Relaxed structures from a DFT study of C on B's site next to C on B's site in BN (F-43m)

They can include metastable forms, forms that only their symmetry keeps from distorting, and reference structures, such as a clean host or a free molecule. Many lattices were held, and may come from another functional. Learned potentials proposed many of the starting structures, and made any amorphous part.

A supercell with the defect (46 B, 2 C and 48 N atoms, charge +1, net moment 1 μB), relaxed in r2SCAN:
96
Lattice="7.2196 -3.6098 3.6098 7.2196 -1.8049 -5.4147 0 9.0245 -1.8049" pbc="T T T"
B 7.212 1.815 -5.409
B 9.029 3.611 -5.422
B 7.224 5.424 -5.431
B 5.416 7.227 -5.421
N 8.117 -0.902 -4.516
N 6.307 0.916 -4.491
N 9.899 0.896 -4.487
N 8.13 2.712 -4.519
N 6.33 4.525 -4.53
N 9.931 4.513 -4.519
N 4.519 6.326 -4.52
B 10.828 -3.609 -3.61
B 9.021 -1.801 -3.61
B 7.213 0.009 -3.601
B 10.819 -0.007 -3.599
B 5.403 1.835 -3.601
B 9.016 1.805 -3.598
B 12.63 1.802 -3.62
B 3.642 3.6 -3.6
B 7.251 3.633 -3.643
B 10.826 3.604 -3.617
B 5.44 5.449 -3.643
B 9.031 5.419 -3.62
B 3.615 7.217 -3.611
N 8.126 -2.7 -2.713
N 11.731 -2.712 -2.7
N 6.313 -0.889 -2.706
N 9.924 -0.903 -2.698
N 13.536 -0.902 -2.707
N 4.482 0.936 -2.661
N 8.111 0.913 -2.692
N 11.732 0.901 -2.709
N 2.746 2.676 -2.659
N 9.93 2.703 -2.705
N 13.536 2.711 -2.717
N 6.33 2.767 -2.715
N 4.578 4.524 -2.716
N 8.14 4.521 -2.719
N 2.722 6.307 -2.708
N 6.331 6.334 -2.718
C 5.599 3.792 -1.984
B 12.625 -3.608 -1.801
B 7.227 -1.793 -1.808
B 10.827 -1.805 -1.804
B 5.418 0 -1.783
B 9.028 0.001 -1.792
B 12.64 0.009 -1.815
B 7.217 1.81 -1.783
B 10.837 1.803 -1.805
B 1.801 3.613 -1.781
B 9.03 3.607 -1.811
B 3.618 5.413 -1.79
B 7.248 5.443 -1.829
B 1.804 7.214 -1.812
C 3.597 1.795 -1.75
N 6.33 4.522 -0.961
N 11.732 -4.505 -0.897
N 9.931 -2.706 -0.899
N 4.514 -0.903 -0.899
N 8.136 -0.898 -0.889
N 11.737 -0.898 -0.897
N 2.701 0.897 -0.927
N 6.311 0.905 -0.897
N 9.945 0.893 -0.879
N 0.896 2.707 -0.894
N 8.127 2.703 -0.901
N 2.713 4.505 -0.905
N 9.927 4.508 -0.903
N 0.904 6.318 -0.915
N 4.516 6.316 -0.905
N 4.369 2.564 -0.838
B 10.811 -3.613 0.001
B 5.421 -1.801 0
B 9.029 -1.818 0.003
B 3.616 -0.015 0.014
B 7.221 -0.001 0.009
B 1.784 1.815 0.017
B 5.373 1.777 0.002
B 9.034 1.798 0.008
B 3.58 3.571 0.001
B 7.213 3.59 -0.012
B 5.397 5.41 -0.009
N 8.13 -2.703 0.899
N 2.702 -0.902 0.895
N 6.319 -0.904 0.906
N 4.505 0.875 0.927
N 8.131 0.893 0.905
N 6.299 2.703 0.881
N 4.511 4.493 0.883
N 8.114 4.508 0.887
B 9.01 -3.625 1.788
B 7.213 -1.804 1.805
B 5.41 -0.008 1.815
B 7.214 1.803 1.798
B 7.212 5.413 1.799
N 6.314 -2.714 2.699

A supercell with the defect (46 B, 2 C and 48 N atoms, charge +1, net moment 1 μB), relaxed in HSE06:
96
Lattice="7.2196 -3.6098 3.6098 7.2196 -1.8049 -5.4147 0 9.0245 -1.8049" pbc="T T T"
B 7.213 1.815 -5.409
B 9.029 3.611 -5.423
B 7.224 5.424 -5.431
B 5.416 7.227 -5.421
N 8.117 -0.902 -4.516
N 6.307 0.916 -4.49
N 9.898 0.896 -4.487
N 8.13 2.712 -4.519
N 6.33 4.525 -4.53
N 9.931 4.513 -4.519
N 4.519 6.326 -4.52
B 9.021 -1.801 -3.611
B 7.214 0.009 -3.601
B 10.82 -0.007 -3.599
B 5.402 1.835 -3.599
B 9.016 1.805 -3.598
B 12.63 1.802 -3.62
B 3.642 3.599 -3.598
B 7.251 3.634 -3.643
B 10.826 3.604 -3.617
B 5.44 5.448 -3.643
B 9.031 5.419 -3.62
B 3.615 7.217 -3.611
N 8.126 -2.7 -2.713
N 11.731 -2.712 -2.7
N 6.313 -0.889 -2.706
N 9.923 -0.903 -2.698
N 13.536 -0.902 -2.707
N 4.478 0.939 -2.658
N 8.111 0.914 -2.692
N 11.732 0.901 -2.709
N 2.748 2.673 -2.657
N 9.93 2.703 -2.705
N 13.536 2.711 -2.717
N 6.33 2.769 -2.714
N 4.579 4.523 -2.715
N 8.14 4.521 -2.718
N 2.722 6.307 -2.708
N 6.331 6.334 -2.718
C 5.601 3.794 -1.985
B 12.626 -3.608 -1.801
B 7.227 -1.793 -1.808
B 10.828 -1.805 -1.805
B 5.417 0.001 -1.783
B 9.028 0.001 -1.792
B 12.64 0.009 -1.814
C 3.595 1.792 -1.752
B 7.216 1.811 -1.784
B 10.837 1.803 -1.804
B 1.802 3.612 -1.781
B 9.03 3.607 -1.811
B 3.619 5.412 -1.791
B 7.248 5.443 -1.83
B 1.804 7.214 -1.812
N 6.329 4.522 -0.962
N 11.732 -4.505 -0.897
N 9.931 -2.706 -0.899
N 4.514 -0.903 -0.899
N 8.136 -0.898 -0.889
N 11.737 -0.898 -0.897
N 2.703 0.9 -0.93
N 6.311 0.905 -0.897
N 9.945 0.892 -0.878
N 0.896 2.707 -0.894
N 8.127 2.703 -0.901
N 2.713 4.504 -0.905
N 9.927 4.508 -0.903
N 0.904 6.317 -0.915
N 4.516 6.316 -0.905
N 4.367 2.562 -0.839
B 10.811 -3.612 0.001
B 5.421 -1.801 0
B 9.03 -1.817 0.003
B 3.616 -0.014 0.013
B 7.221 0 0.008
B 1.785 1.815 0.016
B 5.372 1.776 0.002
B 9.033 1.798 0.008
B 3.58 3.57 0.002
B 7.213 3.591 -0.012
B 5.398 5.409 -0.009
N 8.13 -2.703 0.899
N 2.702 -0.901 0.894
N 6.319 -0.904 0.906
N 4.505 0.875 0.927
N 8.132 0.893 0.905
N 6.299 2.703 0.881
N 4.511 4.493 0.883
N 8.114 4.508 0.887
B 9.01 -3.625 1.788
B 3.608 -1.804 1.805
B 7.213 -1.804 1.805
B 5.41 -0.008 1.816
B 7.214 1.802 1.797
B 7.212 5.413 1.799
N 6.314 -2.715 2.699

A supercell with the defect (46 B, 2 C and 48 N atoms, charge +1, net moment 1 μB), relaxed in PBEsol:
96
Lattice="7.2196 -3.6098 3.6098 7.2196 -1.8049 -5.4147 0 9.0245 -1.8049" pbc="T T T"
B 7.213 1.815 -5.409
B 9.028 3.612 -5.422
B 7.223 5.423 -5.43
B 5.416 7.226 -5.421
N 8.119 -0.902 -4.517
N 6.308 0.916 -4.491
N 9.902 0.897 -4.49
N 8.13 2.712 -4.518
N 6.329 4.523 -4.529
N 9.931 4.513 -4.519
N 4.519 6.325 -4.519
B 9.022 -1.801 -3.611
B 7.215 0.008 -3.602
B 10.82 -0.006 -3.6
B 5.403 1.832 -3.599
B 9.017 1.806 -3.599
B 12.63 1.802 -3.619
B 3.639 3.6 -3.598
B 7.248 3.633 -3.64
B 10.826 3.605 -3.616
B 5.44 5.445 -3.64
B 9.031 5.419 -3.62
B 3.614 7.217 -3.611
N 8.125 -2.701 -2.713
N 11.731 -2.711 -2.701
N 6.313 -0.89 -2.706
N 9.924 -0.902 -2.699
N 13.536 -0.902 -2.707
N 4.48 0.937 -2.661
N 8.112 0.913 -2.693
N 11.732 0.901 -2.709
N 2.746 2.675 -2.659
N 9.93 2.703 -2.705
N 13.536 2.71 -2.716
N 6.327 2.765 -2.711
N 4.576 4.519 -2.711
N 8.139 4.52 -2.717
N 2.722 6.307 -2.708
N 6.329 6.333 -2.717
C 5.594 3.786 -1.979
B 12.627 -3.608 -1.801
B 7.227 -1.793 -1.807
B 10.828 -1.805 -1.805
B 5.417 0 -1.784
B 9.028 0.002 -1.793
B 12.64 0.008 -1.814
C 3.597 1.795 -1.756
B 7.216 1.809 -1.785
B 10.837 1.803 -1.804
B 1.801 3.612 -1.782
B 9.03 3.607 -1.811
B 3.617 5.412 -1.791
B 7.244 5.441 -1.83
B 1.804 7.214 -1.812
N 6.326 4.518 -0.959
N 11.732 -4.505 -0.897
N 9.931 -2.706 -0.9
N 4.514 -0.903 -0.899
N 8.136 -0.898 -0.889
N 11.737 -0.899 -0.897
N 2.705 0.901 -0.929
N 6.311 0.905 -0.897
N 9.945 0.893 -0.879
N 0.896 2.707 -0.895
N 8.127 2.703 -0.901
N 2.713 4.505 -0.904
N 9.927 4.508 -0.903
N 0.903 6.317 -0.915
N 4.516 6.316 -0.905
N 4.377 2.574 -0.848
B 10.811 -3.613 0.001
B 5.421 -1.802 0
B 9.029 -1.817 0.002
B 3.616 -0.013 0.011
B 7.221 0 0.008
B 1.787 1.815 0.014
B 5.378 1.778 0.003
B 9.033 1.798 0.008
B 3.58 3.576 0.003
B 7.212 3.592 -0.011
B 5.399 5.409 -0.008
N 8.129 -2.703 0.9
N 2.702 -0.901 0.894
N 6.319 -0.904 0.905
N 4.506 0.878 0.924
N 8.131 0.893 0.905
N 6.299 2.703 0.881
N 4.511 4.493 0.884
N 8.114 4.509 0.888
B 9.011 -3.624 1.788
B 3.608 -1.804 1.804
B 7.213 -1.804 1.805
B 5.411 -0.007 1.815
B 7.214 1.802 1.798
B 7.212 5.413 1.799
N 6.314 -2.715 2.699

A supercell with the defect (46 B, 2 C and 48 N atoms, charge +1, net moment 1 μB), relaxed in RPBE:
96
Lattice="7.2196 -3.6098 3.6098 7.2196 -1.8049 -5.4147 0 9.0245 -1.8049" pbc="T T T"
B 7.213 1.815 -5.409
B 9.028 3.612 -5.422
B 7.224 5.423 -5.43
B 5.416 7.226 -5.421
N 8.118 -0.902 -4.516
N 6.308 0.915 -4.492
N 9.901 0.897 -4.489
N 8.13 2.712 -4.518
N 6.329 4.523 -4.529
N 9.931 4.513 -4.519
N 4.519 6.325 -4.52
B 9.021 -1.801 -3.611
B 7.215 0.008 -3.602
B 10.82 -0.006 -3.6
B 5.404 1.832 -3.601
B 9.016 1.806 -3.599
B 12.63 1.802 -3.619
B 3.639 3.601 -3.599
B 7.249 3.633 -3.641
B 10.826 3.604 -3.616
B 5.44 5.446 -3.64
B 9.031 5.419 -3.62
B 3.614 7.217 -3.611
N 8.125 -2.701 -2.713
N 11.731 -2.711 -2.701
N 6.313 -0.89 -2.706
N 9.924 -0.903 -2.699
N 13.536 -0.902 -2.707
N 4.482 0.935 -2.663
N 8.112 0.913 -2.693
N 11.732 0.901 -2.709
N 2.744 2.677 -2.661
N 9.93 2.703 -2.705
N 13.536 2.71 -2.717
N 6.329 2.763 -2.713
N 4.574 4.522 -2.714
N 8.139 4.52 -2.717
N 2.722 6.307 -2.708
N 6.329 6.334 -2.717
C 5.595 3.788 -1.98
B 12.627 -3.608 -1.801
B 7.227 -1.793 -1.807
B 10.828 -1.805 -1.805
B 5.418 0 -1.784
B 9.028 0.001 -1.794
B 12.64 0.008 -1.814
C 3.598 1.796 -1.754
B 7.216 1.809 -1.785
B 10.837 1.803 -1.804
B 1.801 3.613 -1.782
B 9.03 3.607 -1.811
B 3.617 5.413 -1.791
B 7.245 5.441 -1.829
B 1.804 7.214 -1.812
N 6.328 4.52 -0.957
N 11.732 -4.505 -0.897
N 9.931 -2.705 -0.899
N 4.514 -0.903 -0.899
N 8.136 -0.898 -0.889
N 11.737 -0.899 -0.897
N 2.703 0.899 -0.927
N 6.311 0.905 -0.897
N 9.944 0.893 -0.88
N 0.896 2.707 -0.895
N 8.127 2.703 -0.901
N 2.713 4.505 -0.904
N 9.927 4.508 -0.903
N 0.903 6.317 -0.915
N 4.516 6.316 -0.905
N 4.377 2.573 -0.845
B 10.812 -3.613 0
B 5.421 -1.802 0
B 9.029 -1.817 0.002
B 3.616 -0.013 0.012
B 7.221 -0.001 0.008
B 1.786 1.815 0.015
B 5.377 1.777 0.003
B 9.033 1.799 0.008
B 3.581 3.575 0.003
B 7.212 3.591 -0.01
B 5.399 5.41 -0.008
N 8.129 -2.703 0.9
N 2.702 -0.901 0.894
N 6.319 -0.904 0.905
N 4.506 0.878 0.925
N 8.131 0.893 0.905
N 6.299 2.703 0.882
N 4.511 4.494 0.884
N 8.114 4.509 0.888
B 9.011 -3.625 1.788
B 3.608 -1.804 1.805
B 7.214 -1.804 1.805
B 5.411 -0.008 1.815
B 7.214 1.802 1.798
B 7.212 5.413 1.799
N 6.314 -2.714 2.7

A supercell with the defect (106 B, 2 C and 108 N atoms, charge +1, net moment 1 μB), relaxed in r2SCAN:
216
Lattice="0 10.8294 0 -10.8294 0 0 0 0 10.8294" pbc="T T T"
B -3.612 0 0.005
B -9.043 1.812 0.018
B -5.457 1.777 0.001
B -1.806 1.803 0.003
B -7.248 3.568 0.001
B -0.005 3.612 0.006
B -9.025 5.413 0.005
B -7.221 7.219 0.003
B 0.001 7.219 0
B -9.028 9.019 0.002
B -5.412 9.02 0.005
B -1.806 9.025 0
B -7.213 10.81 0.018
B -0.006 10.826 0.002
N -9.93 0.897 0.901
N -6.326 0.873 0.927
N -2.712 0.903 0.901
N -8.151 2.698 0.927
N -4.536 2.705 0.879
N -0.906 2.707 0.902
N -9.929 4.51 0.904
N -6.32 4.489 0.879
N -2.72 4.51 0.887
N -8.121 6.312 0.901
N -4.515 6.305 0.887
N -0.903 6.315 0.9
N -9.927 8.119 0.902
N -6.318 8.118 0.902
N -2.709 8.121 0.9
N -8.128 9.924 0.901
N -4.514 9.925 0.904
N -0.905 9.926 0.902
B -1.809 -0.001 1.806
B -7.23 1.794 1.818
B -3.62 1.802 1.797
B -0.006 1.804 1.81
B -9.036 3.605 1.817
B -5.421 3.604 1.794
B -1.81 3.608 1.801
B -7.222 5.405 1.797
B -3.613 5.411 1.797
B -0.001 5.414 1.805
B -9.025 7.216 1.806
B -5.416 7.214 1.801
B -1.806 7.219 1.802
B -7.22 9.019 1.81
B -3.61 9.023 1.805
B -0.003 9.022 1.806
B -9.029 10.825 1.811
B -5.419 10.818 1.817
N -8.128 0.896 2.717
N -4.517 0.902 2.707
N -0.906 0.902 2.708
N -9.934 2.704 2.716
N -6.321 2.703 2.706
N -2.714 2.708 2.701
N -8.122 4.508 2.707
N -4.515 4.509 2.699
N -0.904 4.511 2.704
N -9.926 6.314 2.708
N -6.317 6.31 2.701
N -2.709 6.316 2.7
N -8.123 8.118 2.708
N -4.513 8.12 2.704
N -0.903 8.121 2.706
N -9.93 9.924 2.709
N -6.32 9.92 2.716
N -2.71 9.928 2.708
B -3.613 0.003 3.611
B -9.029 1.801 3.615
B -5.417 1.805 3.608
B -1.809 1.806 3.609
B -7.219 3.608 3.608
B -3.61 3.612 3.603
B 0 3.608 3.612
B -9.021 5.412 3.611
B -5.412 5.415 3.603
B -1.802 5.416 3.604
B -10.828 7.218 3.609
B -7.219 7.216 3.609
B -3.608 7.222 3.604
B -9.026 9.02 3.612
B -5.416 9.024 3.612
B -1.806 9.026 3.609
B -7.223 10.825 3.615
B -0.004 10.827 3.612
N -9.929 0.901 4.518
N -6.319 0.905 4.518
N -2.713 0.906 4.516
N -8.12 2.705 4.518
N -4.513 2.71 4.511
N -0.9 2.708 4.514
N -9.919 4.509 4.518
N -6.314 4.512 4.511
N -2.702 4.515 4.504
N -8.118 6.312 4.516
N -4.509 6.322 4.504
N -0.898 6.317 4.51
N -9.926 8.12 4.514
N -6.317 8.125 4.514
N -2.707 8.126 4.51
N -8.124 9.925 4.518
N -4.516 9.935 4.518
N -0.905 9.928 4.514
B -5.42 0.009 5.421
B -1.808 0.003 5.415
B -7.221 1.803 5.412
B -3.611 1.814 5.414
B 0.001 1.802 5.418
B -9.016 3.605 5.421
B -5.405 3.619 5.403
B -1.795 3.615 5.406
B -10.821 5.415 5.413
B -7.21 5.414 5.414
B -3.598 5.426 5.399
B -9.021 7.216 5.415
B -5.41 7.229 5.406
B -1.8 7.224 5.41
B -7.222 9.025 5.418
B -3.61 9.032 5.413
B -0.001 9.023 5.413
B -9.03 10.824 5.414
N -8.123 0.901 6.324
N -4.524 0.921 6.341
N -0.904 0.905 6.32
N -9.914 2.704 6.331
N -6.313 2.712 6.324
N -2.698 2.715 6.309
N -8.103 4.5 6.341
N -4.498 4.526 6.299
N -0.892 4.513 6.314
N -9.917 6.313 6.32
N -6.31 6.326 6.309
N -2.699 6.325 6.31
N -8.12 8.12 6.32
N -4.511 8.133 6.314
N -0.9 8.125 6.317
N -9.929 9.925 6.319
N -6.32 9.94 6.331
N -2.712 9.936 6.32
B -3.614 0.01 7.226
B -9.027 1.783 7.224
B -5.426 1.837 7.229
B -1.803 1.81 7.219
B -10.823 3.609 7.221
B -7.188 3.599 7.229
B -3.573 3.637 7.186
B -9.015 5.41 7.226
B -1.788 5.425 7.21
B -5.388 5.451 7.186
B -10.823 7.22 7.218
B -7.214 7.221 7.219
B -3.6 7.236 7.21
B -9.027 9.018 7.217
B -5.415 9.031 7.221
B -1.804 9.031 7.218
B -7.241 10.827 7.224
B -0.006 10.827 7.217
N -9.93 0.898 8.123
N -2.719 0.918 8.125
N -0.9 2.709 8.123
N -4.5 2.771 8.113
N -9.914 4.502 8.126
N -6.253 4.524 8.113
N -2.688 4.525 8.11
N -8.106 6.306 8.125
N -4.499 6.336 8.11
N -0.892 6.32 8.119
N -9.922 8.12 8.122
N -6.316 8.125 8.123
N -2.704 8.132 8.119
N -8.126 9.924 8.123
N -4.523 9.94 8.126
N -0.905 9.932 8.122
N -6.351 0.938 8.17
N -8.086 2.674 8.17
C -5.228 3.796 8.845
B -1.809 0.004 9.027
B -3.611 1.814 9.041
B -0.005 1.804 9.027
B -9.026 3.611 9.048
B -1.797 3.616 9.02
B -10.824 5.415 9.026
B -7.21 5.414 9.041
B -3.574 5.45 9.001
B -9.02 7.216 9.027
B -5.409 7.228 9.02
B -1.795 7.229 9.02
B -7.22 9.02 9.027
B -3.609 9.03 9.026
B -0.001 9.024 9.024
B -9.041 10.813 9.013
B -5.413 10.828 9.048
C -7.231 1.793 9.08
N -8.129 0.895 9.904
N -4.523 0.907 9.928
N -0.905 0.904 9.928
N -9.929 2.705 9.933
N -2.71 2.71 9.924
N -8.118 4.502 9.928
N -4.499 4.525 9.865
N -0.901 4.513 9.925
N -9.923 6.314 9.927
N -6.315 6.315 9.924
N -2.697 6.328 9.92
N -8.121 8.119 9.928
N -4.512 8.124 9.925
N -0.899 8.125 9.925
N -9.928 9.926 9.927
N -6.319 9.925 9.933
N -2.711 9.931 9.927
N -6.464 2.561 9.991
B -3.616 3.595 10.818
B -5.43 5.409 10.818
B -1.803 5.417 10.825
B -3.608 7.221 10.825
